Relaxed structures: amorphous SiO2/HfO2 with an oxide layer of 75% Dy and 25% P

Each slab has the added oxide between SiO2 below and HfO2 above. Learned potentials melted, quenched and relaxed it. DFT then relaxed only its middle, for up to 12 steps.

A slab (Dy6Hf24O110P2Si24), relaxed in r2SCAN:
166
Lattice="10.5 0 0 0 10.5 0 0 0 29" pbc="T T F"
O 4.412 6.795 5.06
O 7.144 5.593 5.161
O 6.762 8.245 5.2
O 9.366 8.758 5.208
O 7.743 0.365 5.394
O 1.712 7.989 5.39
O 9.973 4.476 5.643
O 1.966 5.513 5.596
Si 6.051 6.814 5.575
Si 2.872 6.86 5.781
Si 7.913 9.271 5.789
O 7.751 3.126 5.939
Si 8.308 4.665 5.965
Si 0.274 8.526 6.028
O 5.55 1.588 6.07
Si 7.18 1.645 6.269
Si 0.908 4.649 6.502
O 0.64 10.018 6.519
O 3.124 0.401 6.621
O 1.903 3.441 7.025
Si 4.538 0.977 7.188
O 5.881 6.712 7.187
O 10.245 7.582 7.228
O 8.402 5.485 7.362
O 3.268 7.054 7.359
O 7.734 9.245 7.437
Si 1.796 0.036 7.49
O 4.245 4.676 7.563
O 7.498 1.3 7.847
O 0.429 5.288 7.935
Si 4.544 6.226 7.945
Si 3.195 3.532 8.037
Si 9.655 6.299 8.013
O 5.365 10.351 8.038
O 4.045 2.17 8.146
O 1.057 1.199 8.385
Si 6.973 10.341 8.396
O 2.264 9.379 8.536
O 2.67 4.011 9.465
O 4.799 6.643 9.508
O 9.153 6.709 9.462
O 7.205 9.995 9.948
Si 0.573 1.191 9.95
O 9.48 0.842 10.116
Si 2.183 9.2 10.167
O 0.738 2.664 10.596
O 1.288 7.917 10.589
O 1.377 0.026 10.708
Si 1.642 4 10.689
O 3.672 9.129 10.703
O 5.739 4.617 10.761
O 0.827 5.365 10.814
Si 5.591 6.178 10.87
Si 8.609 6.217 10.913
Si 8.235 0.355 10.993
Dy 5.061 0.108 11.051
O 7.112 6.971 11.115
O 3.77 1.694 11.213
O 8.451 4.687 11.225
O 7.161 1.458 11.419
Si 0.764 6.784 11.61
O 9.66 6.974 11.946
O 2.569 3.982 12.036
Dy 6.899 3.466 12.127
O 8.586 9.835 12.205
O 5.009 6.641 12.341
Si 3.468 2.618 12.467
O 1.681 6.715 12.953
O 4.778 3.325 13.055
O 5.543 10.084 13.116
Dy 6.828 7.889 13.371
O 2.449 1.953 13.534
Dy 3.671 5.373 13.6
O 0.324 9.412 13.686
O 3.21 9.359 13.657
Si 9.324 9.944 13.723
O 8.193 3.535 13.988
O 9.114 0.987 14.185
P 4.535 9.786 14.282
Hf 1.72 8.143 14.482
O 0.22 2.982 14.622
O 8.346 8.997 14.609
Si 9.179 2.483 14.797
O 7.465 6.425 14.84
Si 1.772 2.542 14.903
O 5.263 8.517 14.879
O 5.515 4.393 15.24
O 3.284 6.743 15.173
O 2.761 3.81 15.326
O 4.377 0.326 15.362
Hf 7.452 4.613 15.672
O 0.322 7.639 15.847
O 1.819 1.368 15.974
O 8.419 2.683 16.247
O 2.587 8.879 16.242
Dy 8.566 7.703 16.413
O 9.413 5.294 16.519
Hf 4.256 4.102 16.707
Hf 4.409 7.784 16.713
Hf 2.855 0.22 17.167
O 5.02 5.938 17.197
O 0.732 3.501 17.257
O 6.481 8.178 17.337
O 5.284 2.629 17.575
P 10.285 4.655 17.621
O 7.136 4.748 17.687
Hf 1.169 7.961 17.673
O 4.393 9.571 17.958
O 1.157 9.946 17.978
O 0.724 5.813 18.075
O 3.012 7.082 18.12
O 9.701 8.271 18.208
Dy 7.723 2.581 18.426
O 9.566 1.386 18.578
O 2.81 1.813 18.597
O 9.465 4.046 18.779
O 3.938 4.559 18.94
Hf 5.866 5.598 19.017
Hf 6.121 9.303 19.039
O 7.909 10.048 19.021
Hf 0.735 2.362 19.114
Hf 9.871 9.952 19.326
Hf 4.553 2.418 19.492
Hf 2.243 5.843 19.562
O 5.783 0.857 19.722
O 6.226 3.81 19.907
O 6.138 7.436 19.87
O 1.271 7.55 19.905
O 1.385 4.076 19.968
O 0.921 0.621 20.05
O 10.101 2.351 21.542
O 10.099 5.849 21.542
O 10.099 9.35 21.542
O 4.847 2.352 21.566
O 4.846 5.851 21.565
O 4.846 9.351 21.566
O 7.374 2.353 21.749
O 2.128 5.846 21.748
O 2.129 2.344 21.751
O 7.373 5.851 21.75
O 2.128 9.346 21.751
O 7.371 9.352 21.752
Hf 1.014 0.596 22.03
Hf 6.258 0.602 22.047
Hf 1.014 4.095 22.027
Hf 6.258 4.101 22.048
Hf 1.013 7.596 22.027
Hf 6.258 7.6 22.047
Hf 3.594 2.345 23.149
Hf 8.851 2.35 23.13
Hf 3.593 5.845 23.147
Hf 8.851 5.849 23.129
Hf 3.594 9.345 23.149
Hf 8.85 9.35 23.129
O 4.889 0.599 23.521
O 10.142 0.6 23.497
O 4.889 4.099 23.523
O 10.144 4.097 23.498
O 4.889 7.597 23.522
O 10.143 7.601 23.496
O 2.446 0.595 23.57
O 7.703 0.603 23.564
O 2.446 4.095 23.565
O 7.704 4.102 23.566
O 2.446 7.595 23.565
O 7.704 7.6 23.564

A slab (Dy6Hf24O110P2Si24), relaxed in r2SCAN:
166
Lattice="10.5 0 0 0 10.5 0 0 0 30" pbc="T T F"
O 4.008 6.889 5.452
O 0.987 2.714 5.59
O 1.86 5.415 5.578
O 1.375 8.033 5.636
O 0.278 0.039 5.782
O 5.607 4.732 5.822
O 6.736 7.254 5.837
Si 2.464 6.873 6.049
O 9.162 8.438 5.99
Si 5.41 6.345 6.146
O 5.872 1.86 6.173
Si 0.933 4.253 6.211
O 9.908 4.815 6.317
Si 0.179 8.973 6.289
Si 1.073 1.298 6.441
O 6.916 9.828 6.435
Si 6.163 3.413 6.639
Si 7.649 8.38 6.628
O 2.594 0.757 6.663
O 7.766 3.491 6.658
Si 6.219 0.589 7.17
Si 8.824 4.387 7.457
O 1.383 4.031 7.741
O 5.21 6.527 7.745
O 2.664 7.051 7.669
O 4.829 0.07 7.866
O 0.377 8.959 7.887
O 0.527 1.597 7.971
Si 3.307 0.58 8.118
O 5.564 3.476 8.14
O 8.032 5.595 8.137
O 7.77 8.082 8.238
O 7.292 1.156 8.282
Si 3.836 6.4 8.596
O 3.392 2.081 8.74
Si 0.557 3.048 8.72
O 9.531 3.603 8.698
O 3.46 4.846 8.718
Si 4.21 3.451 9.004
O 2.446 10.055 9.08
Si 8.025 6.802 9.189
Si 1.092 9.173 9.322
Si 7.287 0.932 9.891
O 9.378 6.931 10.014
O 1.395 7.711 9.952
O 4.193 7.025 10.068
O 1.213 3.023 10.193
O 6.812 6.505 10.246
O 6.539 9.99 10.211
O 0.12 9.839 10.428
O 4.69 3.658 10.492
O 8.756 0.957 10.572
O 6.465 1.998 10.791
Si 0.277 6.93 10.87
O 0.762 5.406 10.999
Si 5.465 6.83 11.034
Si 1.239 3.97 11.546
Si 9.507 10.34 11.506
Si 6.649 9.543 11.773
Si 4.342 4.061 11.964
O 5.821 8.105 12.031
O 8.249 9.332 11.987
O 2.773 4.199 12.158
O 5.102 5.604 12.161
O 0.109 7.651 12.262
Si 6.293 1.886 12.421
O 6.008 0.256 12.671
O 0.387 3.318 12.69
O 10.204 0.259 12.904
O 5.073 2.935 12.874
O 7.574 2.337 13.216
Dy 0.642 8.864 13.87
Dy 9.478 2.546 14.019
Dy 6.081 6.443 14.159
O 8.134 6.909 14.404
O 2.731 8.821 14.419
O 9.197 4.644 14.828
O 0.117 6.786 15.011
P 9.229 6.113 15.186
O 5.239 8.053 15.28
Si 3.754 8.628 15.609
O 10.456 9.389 15.885
O 6.188 5.49 16.007
O 9.146 1.856 16.142
O 7.26 9.8 16.21
O 5.514 2.221 16.491
O 3.077 7.377 16.552
O 3.881 9.978 16.581
O 8.91 6.381 16.688
O 3.6 4.908 16.861
Hf 9.117 10.407 16.86
Dy 6.943 7.642 17.078
Hf 5.844 0.373 17.168
Hf 5.503 4.013 17.238
Dy 0.338 7.587 17.208
P 3.467 6.235 17.59
Hf 9.03 2.712 18.016
O 8.973 8.758 18.056
O 7.537 0.914 18.241
O 7.349 3.932 18.208
O 10.226 0.935 18.332
O 4.806 6.547 18.284
O 5.514 9.023 18.308
O 10.433 3.953 18.447
O 1.69 8.865 18.42
O 2.279 6.261 18.542
Hf 3.398 9.839 18.679
O 4.978 0.852 19.057
O 4.941 3.833 19.188
O 7.27 7.255 19.218
O 10.388 7.131 19.368
O 2.412 0.812 19.599
Hf 8.85 8.117 19.992
O 8.76 2.373 20.088
Hf 5.5 7.734 20.131
O 3.593 8.421 20.128
Hf 0.341 0.725 20.216
Hf 7.291 0.732 20.222
Hf 6.905 4.257 20.204
Hf 1.7 7.616 20.189
Dy 3.987 2.264 20.352
Hf 10.392 4.352 20.389
O 8.963 10.107 20.387
O 8.631 5.206 20.454
O 6.258 2.389 20.932
O 0.942 2.559 20.893
O 5.977 5.897 20.921
O 0.948 9.359 20.918
O 6.46 9.39 20.87
O 1.232 5.769 20.96
O 4.87 0.671 22.549
O 10.12 0.674 22.537
O 4.87 4.17 22.549
O 10.124 4.176 22.534
O 4.866 7.678 22.549
O 10.12 7.685 22.535
O 2.152 0.675 22.74
O 7.398 0.672 22.743
O 2.152 4.172 22.736
O 7.398 4.175 22.735
O 2.149 7.676 22.742
O 7.396 7.675 22.736
Hf 1.037 2.423 23.02
Hf 6.285 2.423 23.029
Hf 1.039 5.924 23.018
Hf 6.283 5.924 23.029
Hf 1.035 9.427 23.022
Hf 6.281 9.424 23.032
Hf 3.621 0.672 24.135
Hf 8.875 0.673 24.125
Hf 3.62 4.17 24.133
Hf 8.874 4.175 24.119
Hf 3.619 7.673 24.135
Hf 8.873 7.675 24.121
O 4.918 2.419 24.505
O 10.168 2.425 24.491
O 4.918 5.922 24.505
O 7.73 5.926 24.549
O 10.171 5.927 24.488
O 4.917 9.423 24.51
O 10.169 9.427 24.498
O 2.473 2.424 24.556
O 7.729 2.427 24.55
O 2.476 5.921 24.551
O 2.474 9.425 24.556
O 7.728 9.422 24.554

A slab (Dy6Hf24O110P2Si24), relaxed in r2SCAN:
166
Lattice="10.5 0 0 0 10.5 0 0 0 30" pbc="T T F"
O 7.545 0.778 5.437
O 10.329 0.141 5.553
O 1.851 8.677 5.665
O 4.796 1.503 5.781
O 2.276 0.732 5.931
O 6.737 3.185 5.949
O 2.401 5.958 5.883
Si 8.825 0.057 6.166
Si 6.364 1.635 6.194
O 4.416 7.71 6.166
O 8.548 8.969 6.16
Si 2.773 7.508 6.318
Si 1.202 10.078 6.258
O 2.776 3.269 6.441
O 6.147 5.694 6.361
Si 3.366 1.736 6.548
O 0.393 4.509 6.897
Si 2.027 4.667 6.851
Si 6.69 4.343 7.061
O 9.346 6.672 7.102
Si 5.548 6.995 7.122
Si 8.456 7.984 7.426
O 8.212 4.478 7.604
O 6.854 7.806 7.634
O 8.913 0.657 7.698
Si 9.656 5.201 7.713
O 6.475 1.238 7.776
O 0.888 9.844 7.849
O 2.497 7.604 7.918
O 3.584 1.217 8.063
O 5.593 3.934 8.204
O 2.55 5.073 8.339
O 4.798 6.534 8.483
O 9.142 8.653 8.731
Si 7.773 1.135 8.76
Si 3.217 6.475 8.829
Si 0.05 9.358 9.151
O 10.115 5.268 9.26
Si 4.053 1.111 9.613
Si 5.418 3.755 9.838
O 5.24 2.129 9.958
O 4.583 10.101 10.012
O 10.158 0.121 10.131
O 0.891 8.361 10.095
O 7.683 1.363 10.245
O 3.999 4.284 10.416
O 2.937 6.642 10.373
O 6.692 4.331 10.538
O 2.868 1.478 10.664
Si 10.419 5.063 10.875
O 1.488 4.646 11.231
Si 2.997 5.258 11.238
O 9.341 4.093 11.528
O 10.182 6.513 11.541
Si 4.94 9.627 11.546
Si 0.51 7.885 11.639
Si 10.136 0.037 11.814
O 5.025 8.049 11.801
Si 7.341 1.139 11.9
O 6.33 10.369 11.96
Si 2.632 1.014 12.19
O 9.921 8.981 12.152
O 1.121 0.511 12.267
O 8.848 0.841 12.326
O 6.774 2.454 12.537
Hf 7.56 4.318 12.452
O 3.674 10.217 12.475
O 3.736 5.708 12.599
O 1.744 7.817 12.629
O 6.351 5.928 12.826
Si 4.998 6.754 12.865
O 2.946 2.049 13.4
Dy 2.703 8.796 14.229
O 8.192 4.193 14.289
O 4.585 7.469 14.284
O 10.196 0.263 14.382
Si 2.462 1.837 14.97
O 2.523 0.229 15.229
O 1.142 2.756 15.228
O 7.676 7.049 15.262
O 0.545 8.533 15.268
P 10.211 9.835 15.504
O 8.693 9.316 15.775
Dy 8.36 5.038 16.111
O 3.283 2.297 16.349
Dy 5.054 7.133 16.449
P 8.088 7.997 16.37
O 3.035 8.229 16.438
Dy 1.231 6.937 16.689
O 0.106 10.436 16.854
Hf 1.664 3.484 17.01
O 0.03 4.917 16.972
O 2.778 5.266 17.036
O 6.394 5.434 17.006
O 6.799 8.492 17.077
O 9.139 7.23 17.227
Dy 2.766 10.487 17.523
O 1.25 1.798 18.298
O 8.519 1.571 18.563
O 4.649 9.707 18.577
Dy 6.749 0.052 18.662
O 8.329 4.436 18.71
O 4.752 6.787 18.711
O 1.34 6.725 18.792
O 1.339 9.481 18.802
O 8.604 9.469 18.798
Hf 10.16 0.311 18.916
O 4.71 4.137 18.9
O 1.405 4.206 19.028
Hf 6.394 5.34 18.982
Hf 10.156 5.37 19.111
Hf 3.121 5.523 19.18
O 7.013 6.937 19.944
O 3.216 1.689 20.096
O 6.452 1.737 20.05
Hf 8.338 2.821 20.171
Hf 4.669 8.412 20.186
Hf 1.488 2.655 20.333
O 9.942 6.972 20.295
Hf 1.364 8.211 20.325
Hf 4.804 2.81 20.407
Hf 8.394 8.26 20.371
O 10.184 1.688 20.466
O 3.093 7.001 20.548
O 10.003 4.203 20.733
O 6.538 9.433 20.664
O 3.083 4.209 20.846
O 6.626 4.177 20.755
O 3.069 9.444 20.834
O 10.173 9.524 20.793
O 1.34 3.057 22.436
O 4.842 3.057 22.433
O 8.344 3.059 22.431
O 1.334 8.308 22.428
O 4.843 8.307 22.428
O 8.353 8.309 22.428
O 1.341 0.335 22.623
O 4.842 0.332 22.624
O 8.344 0.335 22.62
O 1.339 5.583 22.624
O 4.84 5.582 22.625
O 8.341 5.584 22.62
Hf 3.088 4.467 22.918
Hf 6.591 4.468 22.915
Hf 10.089 4.466 22.916
Hf 3.089 9.721 22.912
Hf 6.594 9.72 22.91
Hf 10.092 9.716 22.913
Hf 1.341 1.801 24.018
Hf 4.842 1.804 24.015
Hf 8.344 1.802 24.014
Hf 1.338 7.055 24.012
Hf 4.841 7.054 24.012
Hf 8.343 7.054 24.011
O 3.091 0.655 24.439
O 6.593 0.655 24.438
O 10.091 0.651 24.441
O 3.091 3.097 24.391
O 6.593 3.096 24.386
O 10.087 3.094 24.39
O 3.09 5.908 24.44
O 6.591 5.907 24.439
O 10.088 5.903 24.44
O 3.087 8.347 24.38
O 6.594 8.347 24.38
O 10.092 8.346 24.391

A slab (Dy6Hf24O110P2Si24), relaxed in r2SCAN:
166
Lattice="10.5 0 0 0 10.5 0 0 0 29" pbc="T T F"
O 6.318 6.711 5.042
O 3.939 5.173 5.065
O 8.316 8.392 5.221
O 1.421 1.264 5.296
O 9.181 1.003 5.362
O 1.202 4.577 5.36
O 3.978 0.631 5.497
O 5.67 9.144 5.529
O 0.269 9.429 5.497
O 8.992 4.563 5.559
O 10.44 6.802 5.568
O 6.534 1.057 5.721
Si 5.37 5.598 5.734
Si 6.825 8.054 5.803
Si 0.126 0.5 5.88
O 6.305 4.277 5.89
Si 9.786 8.22 5.927
Si 2.709 4.539 5.953
Si 10.389 5.257 6.041
Si 5.329 0.082 6.171
Si 2.78 1.459 6.165
O 3.137 3.019 6.25
Si 7.97 1.132 6.444
Si 7.769 4.099 6.548
O 8.038 2.604 7.079
O 4.993 6.322 7.134
O 2.613 5.385 7.337
O 7.034 8.044 7.432
O 0.086 0.824 7.492
O 9.595 8.329 7.542
O 8.042 10.459 7.555
O 2.591 0.856 7.666
O 10.423 5.112 7.676
O 5.168 0.045 7.794
O 7.86 4.992 7.898
Si 8.206 8.943 8.121
Si 3.793 6.082 8.178
Si 1.27 0.757 8.593
Si 9.235 4.966 8.768
O 3.307 7.466 8.834
O 4.482 5.132 9.248
Si 4.938 0.399 9.405
O 1.454 9.874 9.442
O 9.882 3.774 9.65
O 4.028 1.734 9.745
O 7.945 8.887 9.686
O 0.85 1.711 9.77
O 8.972 6.093 9.908
O 4.398 9.496 10.098
O 6.305 0.644 10.241
Si 3.676 8.076 10.274
O 2.161 3.734 10.391
Si 0.647 3.139 10.45
Si 5.019 5.351 10.743
Si 3.496 2.842 10.909
O 6.578 5.644 10.908
O 10.152 8.835 10.96
Si 1.149 9.405 10.975
O 4.322 6.83 11.205
O 2.374 8.306 11.219
Si 8.573 8.848 11.171
O 4.696 3.885 11.322
Si 8.104 5.972 11.282
O 7.867 2.319 11.352
Si 6.963 0.974 11.699
O 10.488 2.907 11.933
O 8.145 7.469 11.93
O 8.1 10.21 11.966
O 3.068 2.057 12.184
O 8.607 4.757 12.247
O 1.234 10.388 12.24
Si 8.894 3.145 12.316
O 0.822 7.19 12.818
O 6.029 1.137 13
O 2.953 5.173 13.14
Hf 2.864 7.246 13.347
Dy 3.088 0.437 13.502
O 4.002 8.856 13.636
Dy 10.113 0.377 13.671
O 8.763 2.407 13.748
P 0.204 7.491 14.205
O 9.886 8.778 14.199
O 4.916 3.999 14.439
P 3.647 4.832 14.522
O 9.916 6.299 14.686
O 1.296 0.784 14.821
Dy 6.545 2.455 14.915
O 3.941 6.343 14.934
O 1.578 7.639 14.993
O 2.6 4.159 15.439
O 3.873 0.576 15.515
Dy 5.328 9.493 15.489
O 7.073 0.491 15.721
O 8.06 3.859 15.719
Dy 10.262 4.428 15.744
Hf 2.073 0.781 16.723
O 0.883 2.636 16.948
O 1.392 9.433 17.138
O 1.092 5.465 17.162
Dy 2.429 7.437 17.198
O 4.133 8.85 17.152
O 6.678 8.819 17.181
O 9.095 5.615 17.383
O 8.835 2.002 17.515
O 6.117 2.73 17.47
O 3.704 5.597 17.512
O 9.143 9.031 17.549
Hf 7.882 0.159 17.595
O 3.381 2.128 17.587
Hf 7.743 3.855 17.646
Hf 2.503 3.964 17.675
O 6.577 5.517 17.841
Hf 7.786 7.268 17.949
O 6.3 0.359 18.787
O 1.136 0.693 18.766
Hf 0.173 9.338 18.848
Hf 4.876 1.94 18.908
Hf 10.363 2.206 18.896
Hf 10.486 5.704 18.944
O 1.014 7.456 18.907
Hf 5.098 9.101 18.879
Hf 4.964 5.828 19.004
O 1.133 3.922 19.213
O 6.324 7.48 19.309
O 3.876 0.25 19.43
O 9.155 0.356 19.402
O 4.068 3.88 19.382
O 8.977 3.9 19.369
O 3.783 7.451 19.402
O 9.033 7.228 19.466
O 5.022 2.117 21.067
O 10.271 2.116 21.064
O 5.022 5.622 21.066
O 10.272 5.626 21.062
O 5.022 9.123 21.066
O 10.273 9.124 21.063
O 2.494 2.127 21.26
O 7.744 2.128 21.26
O 2.495 5.626 21.261
O 7.743 5.626 21.258
O 2.494 9.125 21.259
O 7.746 9.125 21.259
Hf 3.61 0.376 21.549
Hf 8.86 0.376 21.547
Hf 8.857 3.878 21.549
Hf 3.609 7.377 21.55
Hf 8.86 7.376 21.547
Hf 3.609 3.877 21.553
Hf 1.024 2.123 22.649
Hf 1.023 5.625 22.648
Hf 1.024 9.124 22.648
Hf 6.276 9.124 22.65
Hf 6.274 2.124 22.65
Hf 6.274 5.625 22.651
O 4.982 0.377 23.022
O 10.23 0.376 23.02
O 4.981 3.875 23.024
O 10.231 3.877 23.018
O 4.981 7.379 23.022
O 10.23 7.377 23.02
O 2.171 0.375 23.073
O 7.422 0.375 23.073
O 2.171 3.875 23.076
O 7.422 3.877 23.076
O 2.171 7.375 23.074
O 7.423 7.374 23.075

A slab (Dy6Hf24O110P2Si24), relaxed in r2SCAN:
166
Lattice="10.5 0 0 0 10.5 0 0 0 30" pbc="T T F"
O 1.486 5.811 5.351
O 1.448 0.438 5.644
O 2.027 2.975 5.607
O 0.643 8.482 5.707
O 9.312 0.175 6.025
O 3.98 1.221 6.022
O 10.128 4.132 6.104
Si 1.259 4.335 6.064
O 6.756 0.891 6.188
Si 2.407 1.551 6.34
Si 1.515 7.2 6.26
O 5.111 9.277 6.268
Si 0.287 9.986 6.267
O 3.102 7.544 6.473
Si 5.26 0.381 6.593
Si 8.188 0.898 7
Si 4.492 8.036 7.152
O 8.543 2.497 7.326
O 7.865 5.227 7.28
O 5.612 6.841 7.347
Si 9.067 4.085 7.359
O 1.867 4.511 7.567
O 0.76 6.857 7.666
O 0.387 9.993 7.89
O 2.063 1.444 7.971
Si 6.961 6.324 8.146
O 5.217 0.581 8.193
O 8.077 10.421 8.345
Si 0.943 5.465 8.487
O 10.018 4.666 8.61
O 7.754 7.709 8.579
O 4.125 8.691 8.608
Si 0.948 0.635 8.891
O 10.267 1.703 9.335
Si 7.797 9.16 9.312
Si 4.861 9.972 9.302
O 6.75 5.572 9.565
O 6.301 9.437 9.937
O 1.506 5.5 9.992
O 8.136 3.364 10.107
O 1.146 10.237 10.231
O 3.944 0.23 10.368
O 9.07 9.158 10.354
Si 9.468 2.519 10.512
Si 7.175 4.55 10.768
Si 0.056 9.298 11.018
O 0.1 3.459 11.161
Si 1.186 4.614 11.318
O 0.723 7.867 11.318
O 5.832 4.146 11.502
O 8.942 1.512 11.681
O 2.579 3.94 11.804
Si 3.76 0.24 11.973
O 8.128 5.247 11.958
O 3.102 9.206 12.222
O 2.626 1.32 12.419
O 0.641 5.588 12.493
O 10.371 9.971 12.493
O 5.173 7.641 12.648
O 2.855 6.827 12.706
Si 1.154 7.098 12.683
O 5.095 0.305 12.784
Si 9.241 0.568 12.938
Si 2.707 2.83 13.027
P 3.773 8.063 13.026
Dy 4.861 5.041 13.157
Si 8.257 4.926 13.545
O 4.054 3.204 13.742
O 8.09 10.293 13.681
O 9.29 3.716 13.827
O 1.431 3.107 14.005
O 0.882 7.853 14.023
Dy 6.145 9.532 14.118
O 10.114 1.266 14.161
O 6.81 4.671 14.23
O 8.861 6.244 14.365
O 3.779 8.467 14.493
Si 10.434 2.834 14.562
O 6.933 7.684 15.11
Dy 0.333 9.589 15.139
P 8.23 7.075 15.544
O 4.311 5.501 15.624
O 9.327 8.097 15.932
O 5.427 10.254 15.956
O 10.417 2.98 16.133
O 4.247 2.902 16.42
Dy 6.104 4.417 16.37
Dy 3.503 7.418 16.462
O 1.845 5.934 16.692
O 1.661 8.64 16.657
O 7.994 6.132 16.755
O 0.8 0.403 16.89
O 6.814 2.482 16.945
Hf 2.885 4.259 16.977
Hf 5.177 1.272 17.055
Dy 0.281 7.12 17.557
Hf 10.342 1.875 17.848
O 1.745 3.136 18.264
O 3.704 0.763 18.428
O 3.987 4.925 18.397
Hf 2.084 9.897 18.389
O 8.686 0.894 18.455
O 9.277 3.571 18.532
O 3.502 8.341 18.461
O 6.698 4.652 18.555
O 6.176 8.125 18.59
O 8.731 8.036 18.667
O 6.218 0.879 18.823
Hf 7.388 2.68 19.01
Hf 7.295 6.524 18.978
O 0.761 8.692 19.231
Hf 7.433 9.734 19.179
O 1.121 1.044 19.404
O 0.11 6.136 19.494
Si 1.788 2.482 19.788
O 5.609 2.851 20.171
Hf 4.49 8.071 20.225
Hf 4.678 0.906 20.308
Hf 9.751 4.448 20.313
Hf 4.694 4.75 20.276
O 5.833 6.374 20.371
Hf 9.864 7.935 20.387
O 3.174 2.59 20.608
O 5.841 9.703 20.55
O 0.732 3.276 20.66
O 8.446 6.293 20.7
O 8.566 9.538 20.746
O 3.249 9.816 20.665
O 8.267 3.067 20.782
O 3.359 6.317 20.77
O 4.406 1.051 22.42
O 9.653 1.06 22.408
O 4.41 4.553 22.418
O 9.655 4.558 22.412
O 4.41 8.045 22.423
O 9.657 8.055 22.412
O 1.879 1.046 22.604
O 7.125 1.061 22.612
O 1.88 4.545 22.606
O 7.128 4.563 22.617
O 1.884 8.044 22.611
O 7.128 8.057 22.615
Hf 2.996 2.797 22.897
Hf 8.241 2.81 22.896
Hf 2.998 6.294 22.901
Hf 8.243 6.309 22.901
Hf 2.996 9.797 22.902
Hf 8.241 9.81 22.895
Hf 0.406 1.048 23.992
Hf 5.657 1.056 24.005
Hf 0.407 4.546 23.995
Hf 5.657 4.556 24.007
Hf 0.408 8.046 23.996
Hf 5.659 8.053 24.01
O 1.555 2.794 24.419
O 4.363 2.805 24.374
O 6.806 2.807 24.427
O 9.613 2.806 24.368
O 1.552 6.293 24.42
O 4.36 6.297 24.383
O 6.805 6.309 24.433
O 9.611 6.304 24.374
O 1.551 9.796 24.419
O 4.36 9.803 24.381
O 6.803 9.807 24.424
O 9.61 9.809 24.366
